Relaxed structures from a DFT study of interstitial H in a stack of orthorhombic Hf0.5Zr0.5O2 between W(001) electrodes

They can include metastable forms and reference structures, such as a clean host or a free molecule. Learned potentials proposed many of the starting structures, and made any amorphous part.

A periodic cell (HHf30O120W78Zr30), relaxed in r2SCAN:
259
Lattice="11.3919 0 0 0.3881 11.6729 0 0.2704 -0.4301 26.0584" pbc="T T T"
W 10.917 2.306 0.03
W 8.285 4.238 0.037
W 10.201 6.894 0.044
W 0.619 9.594 0.009
W 9.487 11.458 0.037
W 8.67 2.012 1.408
W 6.125 3.801 1.432
W 10.541 4.688 1.422
W 9.793 9.163 1.43
W 2.804 10.07 1.393
W 7.222 10.975 1.407
W 11.278 0.176 1.451
W 4.2 1.098 1.481
W 1.713 2.969 1.452
W 3.583 5.596 1.521
W 7.973 6.496 1.46
W 0.989 7.417 1.48
W 5.421 8.317 1.515
W 2.069 0.657 3.032
W 6.468 1.553 3.033
W 10.889 2.455 3.06
W 3.905 3.351 3.074
W 8.33 4.251 3.097
W 1.332 5.141 3.076
W 5.772 6.05 3.079
W 10.164 6.94 3.097
W 3.197 7.84 3.071
W 7.605 8.736 3.085
W 0.627 9.625 3.095
W 5.015 10.522 3.055
W 9.446 11.41 3.058
W 7.238 10.989 4.522
W 11.281 0.205 4.58
W 4.265 1.097 4.575
W 8.687 2.013 4.569
W 1.716 2.899 4.583
W 6.117 3.799 4.578
W 10.505 4.701 4.602
W 3.538 5.583 4.64
W 7.965 6.504 4.643
W 0.984 7.375 4.62
W 5.4 8.275 4.649
W 9.832 9.171 4.636
W 2.831 10.087 4.581
W 2.078 0.631 6.243
W 6.511 1.599 6.189
W 10.891 2.453 6.175
W 3.907 3.356 6.234
W 1.283 5.067 6.207
W 5.75 5.979 6.191
W 3.167 7.82 6.205
W 7.632 8.81 6.234
W 0.681 9.644 6.222
W 5.025 10.479 6.188
W 9.45 11.403 6.156
W 8.264 4.25 6.262
W 10.153 6.912 6.283
W 7.231 11.07 7.476
W 4.323 1.094 7.574
W 11.131 0.161 7.665
W 8.918 1.99 7.674
W 1.699 2.88 7.65
W 6.037 3.814 7.721
W 10.358 4.675 7.726
W 0.991 7.343 7.688
W 2.93 10.008 7.693
W 3.441 5.601 7.817
W 7.899 6.828 7.812
W 5.393 7.894 7.822
W 10.148 9.15 7.887
O 9.883 0.997 9.318
O 1.924 6.188 9.259
O 4.423 6.874 9.292
O 7.155 11.103 9.385
O 4.394 0.992 9.582
O 0.881 2.456 9.605
Hf 2.354 0.736 9.732
O 6.058 3.39 9.708
O 10.961 4.804 9.73
O 3.172 10.346 9.665
O 9.67 9.736 9.776
Hf 7.72 9.188 9.937
Hf 6.338 1.317 10.24
Hf 9.095 5.947 10.202
Hf 10.279 2.831 10.307
Hf 1.729 4.303 10.262
Hf 5.48 5.272 10.354
Hf 4.25 8.791 10.39
Hf 11.012 11.13 10.545
Hf 0.913 7.493 10.559
O 3.562 4.649 11.221
O 6.054 9.183 11.252
O 1.124 -0.077 11.377
O 2.601 2.14 11.415
O 7.895 2.206 11.42
O 7.355 5.858 11.443
O 10.495 6.905 11.394
O 11.78 9.26 11.43
O 9.362 4.315 11.552
O 2.642 8.119 11.571
O 4.923 6.922 11.676
O 7.44 11.433 11.651
O 10.4 1.331 11.803
O 8.321 8.361 11.822
O 0.438 3.541 11.884
O 1.394 5.893 11.856
O 5.211 1.359 12.053
O 3.946 10.371 12.088
O 5.737 4.134 12.228
O 9.936 10.677 12.276
Zr 0.958 1.665 12.69
Zr 4.106 2.935 12.657
Zr 7.665 3.938 12.737
Zr 6.587 7.578 12.73
Zr 2.075 9.957 12.734
Zr 8.493 0.666 12.789
Zr 3.297 6.292 12.776
Zr 10.105 8.702 12.778
Zr 5.764 11.016 12.764
Zr 10.995 5.197 12.856
O 5.962 9.246 13.936
O 1.069 -0.062 13.971
O 2.607 2.098 13.983
O 3.425 4.601 13.958
O 10.416 6.953 13.966
O 0.548 9.106 14.035
O 7.081 -0.216 14.143
O 7.947 2.32 14.057
O 9.459 4.473 14.057
O 5.01 6.76 14.12
O 11.53 2.639 14.436
O 2.545 7.309 14.42
O 7.048 4.993 14.514
O 0.802 5.244 14.543
O 7.758 7.561 14.467
O 4.623 0.227 14.568
O 9.761 0.593 14.582
O 5.239 2.897 14.603
O 9.499 9.544 14.62
O 3.19 9.866 14.595
Hf 2.739 0.195 15.323
Hf 9.685 2.562 15.332
Hf 1.862 3.623 15.295
Hf 5.159 4.891 15.293
Hf 8.733 5.998 15.337
Hf 0.668 7.279 15.317
Hf 4.268 8.318 15.344
Hf 7.583 9.597 15.32
Hf 11.189 10.682 15.288
Hf 6.302 1.346 15.357
O 2.445 1.884 16.504
O 3.372 4.404 16.534
O 10.312 6.71 16.481
O 5.808 9.058 16.528
O 7.844 2.064 16.607
O 9.343 4.237 16.578
O 4.903 6.567 16.647
O 7.31 11.224 16.62
O 1.316 11.376 16.583
O 11.822 8.904 16.667
O 10.314 1.633 17.049
O 0.674 3.629 16.99
O 1.363 6.297 17.044
O 8.24 8.605 17.039
O 10.04 10.672 17.002
O 5.158 1.316 17.081
O 5.845 3.992 17.07
O 7.633 5.998 17.124
O 3.123 8.319 17.074
O 3.738 10.946 17.109
Zr 4.111 2.882 17.846
Zr 11.003 5.164 17.771
Zr 8.613 0.512 17.854
Zr 0.811 1.565 17.88
Zr 7.693 3.938 17.912
Zr 3.205 6.305 17.894
Zr 6.529 7.537 17.881
Zr 10.07 8.697 17.879
Zr 2.048 9.848 17.944
Zr 5.612 10.997 17.88
O 2.527 2.288 18.978
O 10.446 6.965 18.988
O 7.032 -0.136 19.143
O 9.528 4.469 19.127
O 3.552 4.648 19.133
O 5.965 9.317 19.104
O 1.214 -0.068 19.202
O 8.024 2.29 19.21
O 5.106 6.814 19.286
O 0.583 9.154 19.405
O 9.868 0.588 19.481
O 0.865 5.245 19.513
O 9.457 9.804 19.487
O 4.627 0.298 19.649
O 11.511 2.632 19.56
O 5.333 2.88 19.586
O 7.869 7.662 19.573
O 7.086 4.932 19.721
O 2.654 7.271 19.66
O 3.369 9.769 19.665
Hf 1.82 3.616 20.346
Hf 8.859 6.07 20.332
Hf 0.695 7.176 20.265
Hf 7.591 9.676 20.266
Hf 9.687 2.524 20.446
Hf 5.153 4.91 20.414
Hf 6.395 1.362 20.484
Hf 2.861 -0.062 20.599
Hf 4.355 8.257 20.633
Hf 11.189 10.805 20.596
O 2.518 1.827 21.475
O 10.441 6.681 21.47
O 7.506 11.164 21.642
O 3.302 4.327 21.696
O 9.466 4.287 21.738
O 6.171 8.873 21.708
O 7.939 2.161 21.794
O 1.466 11.274 21.809
O 10.31 1.032 21.879
O 4.894 6.414 21.911
O 10.477 9.553 21.943
O 5.774 3.736 22.022
O 7.705 6.238 22.029
O 1.384 6.281 21.978
O 5.154 1.159 22.14
O 0.58 3.381 22.055
O 3.14 8.131 22.296
O 4.051 10.683 22.25
Zr 7.567 4.261 22.702
Zr 4.015 2.702 22.776
Zr 11.189 5.259 22.789
Zr 0.914 1.385 22.856
Zr 5.996 10.955 23.03
Zr 3.104 6.1 23.112
Zr 6.434 7.385 23.317
Zr 8.897 1.214 23.488
Zr 10.239 8.898 23.848
Zr 2.996 9.502 23.832
O 6.939 0.664 24.04
O 2.672 1.635 24.018
O 8.096 8.41 23.991
O 1.485 4.985 24.056
O 6.62 5.422 24.131
O 10.397 6.615 24.131
O 0.969 8.989 24.056
O 9.746 10.965 24.097
O 10.82 1.925 24.181
O 8.463 3.242 24.208
O 5.293 9.309 24.152
O 4.112 3.976 24.363
H 1.964 11.258 24.472
W 2.469 0.563 25.75
W 6.44 0.917 25.901
W 5.999 5.831 25.938
W 4.262 2.985 26.023
W 1.748 5.008 25.967
W 3.643 7.207 25.983
W 7.793 8.243 26.021
W 5.227 10.183 26.002

A periodic cell (HHf30O120W78Zr30), relaxed in r2SCAN:
259
Lattice="11.3919 0 0 0.3881 11.6729 0 0.2704 -0.4301 26.0584" pbc="T T T"
W 10.007 6.981 0.027
W 0.496 9.638 0.014
W 9.404 11.414 0.027
W 10.766 2.411 0.062
W 8.277 4.214 0.063
W 8.601 1.997 1.43
W 1.657 2.898 1.419
W 6.066 3.802 1.43
W 2.754 10.061 1.415
W 7.165 10.98 1.416
W 11.2 0.195 1.461
W 4.146 1.095 1.504
W 10.486 4.704 1.454
W 3.507 5.585 1.498
W 7.901 6.478 1.478
W 0.919 7.36 1.462
W 5.376 8.303 1.487
W 9.738 9.169 1.471
W 6.409 1.546 3.037
W 3.146 7.819 3.041
W 2.012 0.637 3.099
W 10.838 2.451 3.086
W 3.851 3.34 3.084
W 8.269 4.239 3.11
W 1.285 5.123 3.089
W 5.708 6.04 3.08
W 10.114 6.928 3.112
W 7.554 8.729 3.094
W 0.58 9.609 3.09
W 4.963 10.505 3.053
W 9.387 11.417 3.074
W 7.187 10.976 4.532
W 11.227 0.186 4.599
W 4.226 1.082 4.588
W 8.638 2 4.588
W 1.67 2.876 4.586
W 6.065 3.789 4.583
W 10.459 4.691 4.617
W 3.49 5.572 4.632
W 0.936 7.361 4.621
W 5.351 8.262 4.641
W 9.781 9.159 4.643
W 2.784 10.06 4.591
W 7.914 6.493 4.65
W 6.474 1.587 6.196
W 10.848 2.446 6.192
W 3.867 3.346 6.243
W 1.246 5.06 6.216
W 5.711 5.966 6.195
W 3.128 7.804 6.2
W 7.588 8.793 6.236
W 0.641 9.628 6.227
W 4.976 10.468 6.19
W 9.408 11.393 6.172
W 2.034 0.616 6.273
W 8.225 4.242 6.274
W 10.111 6.902 6.289
W 7.185 11.053 7.482
W 4.301 1.09 7.579
W 11.105 0.152 7.671
W 8.88 1.98 7.693
W 1.666 2.868 7.654
W 6.004 3.799 7.723
W 10.329 4.664 7.738
W 0.955 7.329 7.69
W 2.894 9.987 7.707
W 3.42 5.597 7.815
W 7.872 6.817 7.823
W 5.362 7.886 7.821
W 10.11 9.135 7.888
O 9.863 0.993 9.326
O 1.917 6.163 9.26
O 4.404 6.863 9.295
O 7.124 11.083 9.392
O 4.394 0.987 9.589
O 0.876 2.443 9.62
Hf 2.357 0.733 9.74
O 6.047 3.382 9.714
O 10.962 4.788 9.734
O 3.165 10.332 9.673
O 9.668 9.738 9.777
Hf 7.726 9.177 9.93
Hf 6.346 1.313 10.231
Hf 9.11 5.956 10.209
Hf 10.27 2.828 10.312
Hf 1.742 4.282 10.274
Hf 5.499 5.272 10.348
Hf 4.276 8.792 10.39
Hf 11.03 11.125 10.532
Hf 0.951 7.485 10.557
O 3.586 4.64 11.224
O 6.081 9.171 11.266
O 1.141 -0.072 11.376
O 2.615 2.148 11.424
O 7.92 2.211 11.415
O 10.537 6.896 11.39
O 11.813 9.263 11.397
O 7.372 5.85 11.451
O 9.38 4.326 11.567
O 2.676 8.112 11.583
O 4.948 6.916 11.669
O 7.467 11.434 11.652
O 10.425 1.331 11.803
O 8.356 8.332 11.794
O 0.452 3.536 11.898
O 1.429 5.886 11.867
O 5.234 1.355 12.054
O 3.989 10.385 12.072
O 5.761 4.136 12.242
O 9.964 10.669 12.266
Zr 0.979 1.665 12.698
Zr 4.137 2.927 12.664
Zr 7.688 3.929 12.748
Zr 6.62 7.565 12.716
Zr 10.141 8.69 12.746
Zr 2.118 9.959 12.704
Zr 8.527 0.668 12.78
Zr 3.337 6.277 12.775
Zr 5.802 11.016 12.772
Zr 11.022 5.194 12.851
O 6.005 9.241 13.949
O 1.122 -0.073 13.95
O 2.647 2.086 13.998
O 3.466 4.59 13.972
O 10.459 6.943 13.955
O 0.606 9.077 13.994
O 7.983 2.31 14.063
O 9.503 4.459 14.07
O 5.062 6.746 14.113
O 7.132 -0.219 14.154
O 2.612 7.289 14.439
O 7.801 7.54 14.438
O 9.825 0.597 14.536
O 11.584 2.627 14.469
O 7.093 4.972 14.541
O 0.849 5.231 14.547
O 4.676 0.223 14.576
O 5.284 2.882 14.616
O 9.548 9.525 14.572
O 3.243 9.855 14.573
Hf 11.255 10.681 15.215
Hf 2.789 0.186 15.319
Hf 9.721 2.536 15.343
Hf 1.915 3.614 15.307
Hf 5.199 4.877 15.302
Hf 8.775 5.99 15.324
Hf 0.732 7.258 15.283
Hf 4.335 8.32 15.335
Hf 7.643 9.594 15.3
Hf 6.349 1.337 15.385
O 2.518 1.875 16.543
O 10.374 6.694 16.456
O 1.373 11.365 16.536
O 7.911 2.014 16.62
O 9.401 4.218 16.593
O 3.427 4.392 16.552
O 4.972 6.555 16.644
O 0.516 8.887 16.638
O 5.88 9.038 16.552
O 7.353 11.184 16.642
O 10.098 10.656 16.87
O 0.742 3.624 17.018
O 1.417 6.295 17.049
O 8.328 8.54 16.958
O 5.221 1.304 17.126
O 10.373 1.598 17.051
O 5.897 3.96 17.084
O 7.7 5.974 17.135
O 3.198 8.317 17.07
O 3.815 10.915 17.073
Zr 11.044 5.158 17.757
Zr 10.162 8.648 17.783
Zr 8.69 0.409 17.865
Zr 0.861 1.563 17.875
Zr 4.162 2.873 17.889
Zr 7.738 3.916 17.915
Zr 3.264 6.324 17.875
Zr 6.652 7.549 17.861
Zr 2.111 9.862 17.914
Zr 5.672 10.968 17.919
O 10.529 6.949 18.949
O 1.363 -0.061 19.085
O 2.595 2.272 19.082
O 9.577 4.469 19.149
O 3.628 4.687 19.126
O 7.077 -0.134 19.173
O 8.064 2.28 19.218
O 6.07 9.297 19.184
O 9.453 9.967 19.153
O 5.222 6.83 19.259
O 0.576 9.156 19.441
O 9.948 0.611 19.484
O 0.942 5.226 19.506
O 4.641 0.308 19.643
O 11.545 2.612 19.578
O 8.002 7.708 19.568
O 3.451 9.785 19.611
O 5.355 2.914 19.66
O 7.116 4.941 19.723
O 2.756 7.333 19.672
Hf 0.803 7.139 20.233
Hf 8.894 6.086 20.345
Hf 9.694 2.583 20.438
Hf 1.829 3.615 20.381
Hf 5.171 4.98 20.424
Hf 7.892 9.702 20.427
Hf 6.434 1.338 20.468
Hf 4.635 8.364 20.47
Hf 2.86 -0.058 20.573
Hf 11.027 10.726 20.563
O 10.504 6.756 21.427
O 9.752 9.645 21.645
O 1.337 11.236 21.611
O 2.542 1.774 21.699
O 3.338 4.313 21.671
O 9.469 4.362 21.745
O 6.277 8.934 21.742
O 7.515 11.269 21.652
O 7.901 2.259 21.801
O 10.213 1.056 21.886
O 4.719 6.659 21.876
O 0.56 3.416 22.031
O 1.485 6.349 22.005
O 7.642 6.269 22.011
O 5.126 1.08 22.109
O 5.746 3.826 22.09
O 3.995 10.464 22.152
Zr 0.732 1.326 22.74
Zr 4.152 2.702 22.741
Zr 7.584 4.319 22.735
Zr 11.188 5.342 22.769
Zr 6.001 10.926 23.009
Zr 3.082 5.803 23.304
Zr 6.358 7.424 23.361
Zr 8.831 1.244 23.51
O 3.148 7.704 23.924
O 6.903 0.661 24.032
O 8 8.429 23.974
Zr 10.083 8.935 24.026
O 0.826 9.241 24.011
Zr 2.852 9.796 23.98
O 1.867 0.293 24.072
O 1.315 5.001 24.135
O 6.51 5.444 24.132
O 10.31 6.6 24.102
O 9.755 11.023 24.067
O 10.807 1.908 24.203
O 8.495 3.29 24.208
O 5.28 9.333 24.159
O 3.771 3.891 24.314
H 1.561 7.309 25.763
W 6.336 0.933 25.869
W 3.586 7.297 25.92
W 2.3 0.159 26.028
W 4.213 2.941 26.039
W 5.905 5.789 25.985
W 7.854 8.275 26.025
W 5.178 10.175 25.986
W 1.664 4.769 26.054

A periodic cell (HHf30O120W78Zr30), relaxed in r2SCAN:
259
Lattice="11.3919 0 0 0.3881 11.6729 0 0.2704 -0.4301 26.0584" pbc="T T T"
W 10.194 6.868 0.048
W 10.847 2.325 0.086
W 3.954 3.255 0.083
W 8.306 4.149 0.066
W 11.257 0.089 1.441
W 8.658 1.893 1.4
W 1.702 2.806 1.446
W 10.533 4.603 1.448
W 9.823 9.084 1.4
W 7.244 10.879 1.403
W 4.175 1.019 1.513
W 6.135 3.725 1.453
W 3.567 5.472 1.512
W 7.974 6.424 1.464
W 0.964 7.257 1.481
W 5.42 8.238 1.512
W 2.852 9.927 1.529
W 6.465 1.473 3.038
W 2.061 0.562 3.072
W 10.887 2.362 3.084
W 3.897 3.263 3.117
W 8.328 4.169 3.109
W 1.326 5.039 3.081
W 5.771 5.974 3.079
W 10.164 6.857 3.115
W 3.196 7.724 3.083
W 7.614 8.657 3.087
W 0.632 9.529 3.058
W 5.029 10.437 3.069
W 9.454 11.335 3.059
W 7.245 10.911 4.527
W 11.278 0.12 4.595
W 4.269 1.014 4.596
W 8.69 1.929 4.572
W 1.71 2.808 4.598
W 6.114 3.724 4.589
W 10.503 4.621 4.615
W 3.534 5.496 4.645
W 7.964 6.433 4.646
W 0.979 7.29 4.631
W 9.834 9.101 4.622
W 2.831 9.993 4.615
W 5.398 8.195 4.653
W 6.514 1.535 6.198
W 10.888 2.387 6.189
W 1.28 5 6.221
W 5.748 5.909 6.2
W 3.166 7.745 6.209
W 7.636 8.742 6.238
W 0.676 9.573 6.214
W 5.021 10.407 6.198
W 9.456 11.337 6.167
W 2.076 0.559 6.267
W 3.905 3.29 6.257
W 8.265 4.185 6.269
W 10.151 6.848 6.291
W 7.229 11.008 7.478
W 4.332 1.043 7.587
W 11.137 0.111 7.677
W 8.911 1.927 7.681
W 1.695 2.823 7.67
W 6.041 3.757 7.731
W 10.354 4.622 7.733
W 0.984 7.287 7.692
W 2.926 9.937 7.71
W 3.435 5.546 7.827
W 7.899 6.756 7.813
W 5.389 7.844 7.826
W 10.137 9.105 7.885
O 9.876 0.969 9.324
O 1.924 6.142 9.268
O 4.419 6.834 9.298
O 7.181 11.078 9.388
O 4.406 0.948 9.596
O 0.868 2.429 9.63
Hf 2.361 0.715 9.743
O 6.05 3.371 9.724
O 10.949 4.771 9.731
O 3.167 10.313 9.668
O 9.683 9.707 9.768
Hf 7.731 9.153 9.913
Hf 6.354 1.305 10.233
Hf 9.114 5.962 10.221
Hf 10.249 2.816 10.32
Hf 1.739 4.265 10.287
Hf 5.503 5.263 10.356
Hf 4.283 8.776 10.386
Hf 11.027 11.112 10.54
Hf 0.951 7.482 10.558
O 3.58 4.642 11.232
O 6.087 9.172 11.249
O 1.139 -0.072 11.373
O 2.607 2.156 11.426
O 7.938 2.218 11.403
O 7.368 5.855 11.446
O 10.541 6.895 11.404
O 11.804 9.261 11.4
O 9.372 4.331 11.57
O 2.671 8.116 11.573
O 4.944 6.919 11.676
O 7.445 11.457 11.654
O 10.424 1.324 11.808
O 8.355 8.315 11.779
O 0.433 3.546 11.904
O 1.421 5.885 11.869
O 5.229 1.386 12.05
O 3.984 10.382 12.062
O 5.754 4.149 12.24
O 9.934 10.672 12.26
Zr 0.967 1.682 12.699
Zr 4.128 2.949 12.674
Zr 6.606 7.589 12.723
Zr 2.112 9.969 12.704
Zr 8.514 0.684 12.782
Zr 7.677 3.958 12.753
Zr 3.322 6.298 12.779
Zr 10.125 8.7 12.755
Zr 5.781 11.044 12.773
Zr 11.011 5.206 12.865
O 1.096 -0.049 13.937
O 5.985 9.266 13.934
O 2.622 2.123 14.004
O 3.442 4.622 13.978
O 10.428 6.964 13.976
O 0.577 9.107 13.981
O 7.109 -0.192 14.144
O 7.957 2.337 14.056
O 9.477 4.487 14.075
O 5.034 6.78 14.129
O 2.574 7.333 14.421
O 7.786 7.581 14.44
O 9.798 0.638 14.544
O 11.559 2.662 14.484
O 7.069 5.014 14.535
O 4.65 0.265 14.559
O 5.264 2.934 14.614
O 0.825 5.27 14.551
O 9.525 9.552 14.584
O 3.219 9.903 14.57
Hf 11.23 10.713 15.209
Hf 2.758 0.241 15.312
Hf 9.685 2.588 15.344
Hf 1.891 3.666 15.316
Hf 5.17 4.926 15.323
Hf 8.75 6.031 15.343
Hf 0.698 7.302 15.288
Hf 4.291 8.357 15.34
Hf 7.612 9.622 15.303
Hf 6.332 1.381 15.368
O 0.943 -0.237 16.507
O 2.475 1.936 16.546
O 10.325 6.777 16.508
O 5.83 9.093 16.532
O 7.875 2.077 16.618
O 9.379 4.284 16.596
O 3.396 4.435 16.552
O 11.865 8.953 16.596
O 7.326 11.244 16.614
O 4.906 6.612 16.675
O 10.068 10.717 16.884
O 0.714 3.717 17.046
O 1.369 6.353 17.043
O 8.253 8.612 16.997
O 5.179 1.377 17.082
O 10.321 1.669 17.071
O 5.856 4.019 17.1
O 7.635 6.045 17.113
O 3.138 8.389 17.057
O 3.772 10.985 17.063
Zr 11.031 5.254 17.829
Zr 10.12 8.728 17.763
Zr 8.662 0.467 17.881
Zr 0.809 1.652 17.85
Zr 4.131 2.926 17.884
Zr 7.719 3.994 17.897
Zr 3.183 6.42 17.923
Zr 6.543 7.602 17.9
Zr 2.055 9.941 17.899
Zr 5.648 11.027 17.865
O 1.316 0.053 19.025
O 10.452 7.094 19.048
O 7.025 -0.048 19.126
O 2.565 2.316 19.11
O 3.526 4.751 19.135
O 5.96 9.396 19.139
O 8.021 2.361 19.228
O 9.515 4.55 19.156
O 9.365 9.998 19.193
O 5.048 6.949 19.306
O 11.844 9.331 19.312
O 9.891 0.635 19.534
O 4.625 0.423 19.573
O 11.501 2.692 19.575
O 0.816 5.363 19.591
O 7.859 7.745 19.589
O 3.335 9.911 19.62
O 5.283 2.996 19.671
O 7.05 5.053 19.653
O 2.556 7.438 19.653
Hf 1.774 3.759 20.34
Hf 8.821 6.155 20.35
Hf 7.674 9.76 20.338
Hf 2.831 0.194 20.401
Hf 9.655 2.61 20.443
Hf 5.146 5.071 20.388
Hf 0.638 7.452 20.396
Hf 6.398 1.414 20.465
Hf 4.359 8.454 20.621
Hf 10.879 10.665 20.635
O 6.913 -0.356 21.575
O 0.946 -0.3 21.584
O 2.482 1.909 21.649
O 10.317 6.852 21.572
O 9.434 4.379 21.749
O 3.245 4.505 21.682
O 6.136 8.964 21.735
O 9.398 9.695 21.654
O 7.889 2.246 21.825
O 10.189 1.067 21.918
O 4.836 6.549 21.93
O 0.496 3.481 22.018
O 5.748 3.925 22.034
O 7.619 6.268 22.02
O 1.306 6.367 21.997
O 11.818 9.058 22.046
O 5.11 1.249 22.116
O 3.944 10.752 22.061
O 3.098 8.28 22.291
Zr 4.093 2.855 22.598
Zr 0.693 1.476 22.714
Zr 7.566 4.319 22.746
Zr 11.155 5.337 22.791
Zr 2.107 9.92 23.022
Zr 5.835 10.964 22.957
Zr 3.039 6.278 23.063
Zr 6.369 7.442 23.36
Zr 8.814 1.2 23.548
Zr 10.124 8.813 23.476
O 1.821 0.28 23.983
O 6.908 0.564 24.034
O 1.442 5.024 24.048
O 8.145 8.296 23.988
O 9.858 10.891 24.035
O 10.803 1.907 24.221
O 8.471 3.24 24.215
O 6.549 5.445 24.155
O 10.5 6.74 24.157
O 5.525 9.34 24.202
O 3.726 3.428 24.384
H 2.298 7.978 24.696
W 2.259 -0.232 25.847
W 6.415 0.778 25.919
W 1.715 4.845 25.947
W 1.257 9.085 25.892
W 5.967 5.798 25.995
W 3.499 7.13 25.978
W 7.854 8.188 26.033
W 5.175 10.178 25.953
W 9.813 10.88 26.044
